Relaxed structures: I4/mmm Mn3Ga(112) on Pnma YAlO3(110)

2 cells of Mn3Ga(112) on 1 of YAlO3(110), with [1-10] along [001]; the film is strained by +0.3% and −3.9% in the plane and +2.0% along its normal. The learned potential PET-MAD placed the film on the substrate, for up to three pairs of terminations. DFT then relaxed up to 6 Å on each side of the interface, with the rest of the substrate held and the rest of the film rigid, and the same atoms of each slab alone.

The interface (18 Al, 12 Ga, 36 Mn, 54 O and 18 Y atoms), relaxed in r2SCAN+rVV10:
138
Lattice="5.168 0 0 0 9.0734 0 0 0 46.08" pbc="T T F"
O 2.146 6.541 7.01
O 4.183 4.306 7.247
Y 0.045 6.351 7.22
O 4.309 8.33 7.226
Al 2.788 7.779 8.103
Al 0.048 3.441 8.325
O 1.379 2.341 8.567
Y 0.005 0.426 8.892
Y 2.775 4.698 9.13
O 0.608 4.949 9.096
O 2.961 0.229 9.212
O 3.736 6.667 9.205
O 1.109 7.567 9.17
O 4.057 2.684 9.454
Al 2.515 1.803 10.132
Al 0.07 6.343 10.257
O 1.034 0.924 10.906
O 2.125 3.394 11.075
Y 2.522 8.016 11.082
O 4.142 5.136 11.272
O 1.532 6.013 11.351
O 4.735 7.771 11.391
Y 5.091 3.11 11.54
O 3.626 1.167 11.646
Al 2.582 4.793 12.305
Al 5.161 0.245 12.356
O 1.518 8.413 13.061
Y 0.061 6.433 13.211
O 0.429 1.8 13.345
O 3.65 3.608 13.433
O 1.066 4.398 13.438
O 3.013 6.207 13.525
Y 2.645 1.573 13.659
O 4.102 8.667 13.809
Al 0 3.227 14.511
Al 2.584 7.763 14.511
O 1.066 6.86 15.213
Y 2.523 4.88 15.364
O 2.155 0.247 15.498
O 4.102 2.055 15.585
O 1.518 2.846 15.59
O 4.739 4.654 15.678
Y 5.107 0.02 15.812
O 3.65 7.114 15.962
Al 2.584 1.674 16.664
Al 0 6.211 16.664
O 1.518 5.307 17.366
Y 0.061 3.328 17.516
O 3.65 0.502 17.738
O 1.066 1.293 17.743
O 0.429 7.768 17.65
O 3.013 3.101 17.831
Y 2.645 7.541 17.964
O 4.102 5.562 18.115
Al 0 0.121 18.816
Al 2.584 4.658 18.816
O 1.066 3.755 19.518
Y 2.523 1.775 19.669
O 2.155 6.215 19.803
O 4.102 8.023 19.89
O 1.518 8.814 19.895
O 4.739 1.548 19.983
Y 5.107 5.989 20.117
O 3.65 4.009 20.267
Al 0.012 3.106 20.98
Al 2.579 7.641 20.978
O 1.537 2.195 21.68
Y 0.057 0.256 21.827
O 0.444 4.676 21.933
O 3.636 6.447 22.029
O 1.032 7.29 22.074
O 3.001 9.071 22.142
Y 2.656 4.402 22.243
O 4.145 2.444 22.438
Al 5.137 6.066 23.091
Al 2.636 1.537 23.174
O 1.076 0.657 23.908
Y 2.456 7.804 24.003
O 2.185 3.07 24.09
O 4.086 4.813 24.177
O 1.541 5.729 24.16
O 4.602 7.442 24.322
Y 5.126 2.748 24.538
O 3.751 0.86 24.568
Al 2.441 4.49 25.164
Al 5.135 8.969 25.256
O 1.342 7.96 25.933
Y 5.162 6.008 26.005
O 0.935 4.039 26.094
O 3.234 5.073 26.636
Ga 5.063 1.514 27.914
Mn 1.261 8.314 27.89
Mn 1.167 3.77 28.098
Mn 2.515 1.515 28.246
Mn 3.797 3.851 28.235
Mn 2.594 6.058 28.337
Mn 3.886 8.343 28.339
Ga 0.046 6.097 28.726
Mn 1.223 0.84 30.373
Ga 2.53 3.131 30.446
Mn 5.114 3.123 30.402
Mn 3.822 0.875 30.46
Ga 2.547 7.644 30.513
Mn 3.842 5.367 30.629
Mn 5.139 7.699 30.603
Mn 1.308 5.376 30.661
Mn 2.539 0.143 32.662
Ga 5.123 0.156 32.69
Mn 1.248 2.41 32.651
Mn 3.833 2.414 32.654
Mn 2.554 4.658 32.73
Ga 5.133 4.676 32.723
Mn 1.263 6.965 32.738
Mn 3.841 6.956 32.727
Ga 2.544 1.704 34.871
Mn 5.128 1.704 34.871
Mn 1.252 3.973 34.871
Mn 3.836 3.973 34.871
Ga 2.544 6.241 34.871
Mn 5.128 6.241 34.871
Mn 1.252 8.509 34.871
Mn 3.836 8.509 34.871
Mn 1.252 1.038 37.076
Mn 3.836 1.038 37.076
Mn 2.544 3.306 37.076
Ga 5.128 3.306 37.076
Mn 1.252 5.574 37.076
Mn 3.836 5.574 37.076
Mn 2.544 7.843 37.076
Ga 5.128 7.843 37.076
Ga 2.544 0.371 39.282
Mn 5.128 0.371 39.282
Mn 1.252 2.64 39.282
Mn 3.836 2.64 39.282
Ga 2.544 4.908 39.282
Mn 5.128 4.908 39.282
Mn 1.252 7.176 39.282
Mn 3.836 7.176 39.282

The strained slab of I4/mmm Mn3Ga(112) alone (12 Ga and 36 Mn atoms), relaxed in r2SCAN+rVV10:
48
Lattice="5.168 0 0 0 9.0734 0 0 0 25.6" pbc="T T F"
Ga 1.218 1.341 7.228
Ga 1.218 5.878 7.228
Mn 3.802 1.328 7.341
Mn 2.504 3.612 7.26
Mn 5.101 3.612 7.261
Mn 3.802 5.864 7.341
Mn 2.504 8.149 7.26
Mn 5.101 8.149 7.261
Mn 2.504 0.656 9.546
Mn 5.099 0.656 9.546
Mn 1.218 2.893 9.514
Ga 3.802 2.924 9.54
Mn 2.504 5.193 9.546
Mn 5.099 5.193 9.546
Mn 1.218 7.43 9.514
Ga 3.802 7.461 9.54
Mn 2.509 2.233 11.729
Mn 5.094 2.233 11.728
Ga 1.217 4.497 11.723
Mn 3.802 4.494 11.715
Mn 2.509 6.769 11.729
Mn 5.094 6.77 11.728
Ga 1.217 9.034 11.723
Mn 3.802 9.031 11.715
Mn 1.217 1.552 13.903
Ga 3.801 1.552 13.903
Mn 2.509 3.821 13.903
Mn 5.093 3.821 13.903
Mn 1.217 6.089 13.903
Ga 3.801 6.089 13.903
Mn 2.509 8.357 13.903
Mn 5.093 8.357 13.903
Mn 2.509 0.886 16.109
Mn 5.093 0.886 16.109
Ga 1.217 3.154 16.109
Mn 3.801 3.154 16.109
Mn 2.509 5.423 16.109
Mn 5.093 5.423 16.109
Ga 1.217 7.691 16.109
Mn 3.801 7.691 16.109
Mn 1.217 0.219 18.315
Ga 3.801 0.219 18.315
Mn 2.509 2.488 18.315
Mn 5.093 2.488 18.315
Mn 1.217 4.756 18.315
Ga 3.801 4.756 18.315
Mn 2.509 7.024 18.315
Mn 5.093 7.024 18.315

The interface (18 Al, 12 Ga, 36 Mn, 54 O and 18 Y atoms), relaxed in r2SCAN+rVV10:
138
Lattice="5.168 0 0 0 9.0734 0 0 0 46.08" pbc="T T F"
O 2.383 8.734 6.756
Y 2.731 1.771 6.97
O 4.943 1.735 7.145
O 3.487 3.882 7.378
Al 5.025 3.294 8.161
Al 2.568 7.864 8.205
O 1.556 2.393 8.77
Y 0.11 0.488 8.976
O 0.455 4.808 8.968
O 3.579 6.697 9.051
O 1.068 7.543 9.107
O 3.066 0.243 9.226
Y 2.64 4.615 9.259
O 4.135 2.613 9.608
Al 5.162 6.291 10.031
Al 2.603 1.785 10.277
O 1.098 0.877 10.927
Y 2.532 7.928 11.1
O 2.157 3.34 11.198
O 4.089 5.165 11.219
O 1.492 5.938 11.252
O 4.741 7.755 11.324
Y 5.124 3.164 11.528
O 3.651 1.126 11.685
Al 5.166 0.235 12.344
Al 2.584 4.784 12.309
O 1.518 8.413 13.044
Y 0.061 6.433 13.194
O 0.429 1.8 13.328
O 3.65 3.608 13.416
O 1.066 4.398 13.421
O 3.013 6.207 13.508
Y 2.645 1.573 13.642
O 4.102 8.667 13.793
Al 0 3.227 14.495
Al 2.584 7.763 14.495
O 1.066 6.86 15.197
Y 2.523 4.88 15.347
O 2.155 0.247 15.481
O 4.102 2.055 15.568
O 1.518 2.846 15.573
O 4.739 4.654 15.661
Y 5.107 0.02 15.795
O 3.65 7.114 15.945
Al 2.584 1.674 16.647
Al 0 6.211 16.647
O 1.518 5.307 17.349
Y 0.061 3.328 17.499
O 0.429 7.768 17.633
O 3.65 0.502 17.721
O 1.066 1.293 17.726
O 3.013 3.101 17.813
Y 2.645 7.541 17.948
O 4.102 5.562 18.098
Al 0 0.121 18.8
Al 2.584 4.658 18.8
O 1.066 3.755 19.502
Y 2.523 1.775 19.652
O 2.155 6.215 19.786
O 4.102 8.023 19.873
O 1.518 8.814 19.878
O 4.739 1.548 19.966
Y 5.107 5.989 20.1
O 3.65 4.009 20.25
Al 5.167 3.117 20.954
Al 2.589 7.633 20.95
O 1.506 2.22 21.651
Y 0.054 0.179 21.794
O 3.012 0.007 22.046
O 0.437 4.666 21.962
O 3.674 6.487 22.017
O 1.094 7.249 22.061
Y 2.645 4.482 22.245
O 4.068 2.494 22.4
Al 2.591 1.536 22.992
Al 0.025 6.092 23.224
O 1.139 0.67 23.759
Y 2.556 7.72 23.957
O 4.068 4.915 24.104
O 2.103 3.075 24.215
O 1.603 5.67 24.213
O 4.734 7.557 24.251
O 3.722 0.84 24.397
Y 5.032 2.919 24.404
Al 0.102 9.029 25.102
Al 2.682 4.622 25.222
O 1.616 8.369 25.929
O 0.244 1.477 26.15
Y 2.466 1.492 26.052
O 3.634 3.459 26.206
Mn 1.434 8.107 27.894
Mn 3.937 3.571 28.139
Mn 0.097 1.367 28.178
Mn 0.099 5.867 28.227
Ga 2.704 5.859 28.163
Mn 1.4 3.618 28.388
Mn 3.966 8.127 28.375
Ga 2.673 1.313 28.721
Mn 1.421 6.578 30.426
Ga 0.104 4.29 30.496
Mn 2.715 4.305 30.495
Mn 4.01 6.543 30.51
Ga 0.143 8.866 30.49
Mn 4.027 2.046 30.61
Mn 2.715 8.784 30.61
Mn 1.387 2.047 30.66
Mn 1.418 0.461 32.738
Mn 4.012 0.465 32.719
Ga 2.72 2.734 32.735
Mn 0.132 2.755 32.743
Mn 1.427 5.01 32.684
Mn 4.014 5.009 32.699
Mn 0.135 7.281 32.673
Ga 2.717 7.265 32.713
Ga 0.132 1.176 34.884
Mn 2.716 1.176 34.884
Mn 1.424 3.444 34.884
Mn 4.008 3.444 34.884
Ga 0.132 5.713 34.884
Mn 2.716 5.713 34.884
Mn 1.424 7.981 34.884
Mn 4.008 7.981 34.884
Mn 1.424 1.842 37.09
Mn 4.008 1.842 37.09
Mn 0.132 4.111 37.09
Ga 2.716 4.111 37.09
Mn 1.424 6.379 37.09
Mn 4.008 6.379 37.09
Mn 0.132 8.647 37.09
Ga 2.716 8.647 37.09
Mn 1.424 0.24 39.296
Mn 4.008 0.24 39.296
Ga 0.132 2.509 39.296
Mn 2.716 2.509 39.296
Mn 1.424 4.777 39.296
Mn 4.008 4.777 39.296
Ga 0.132 7.045 39.296
Mn 2.716 7.045 39.296
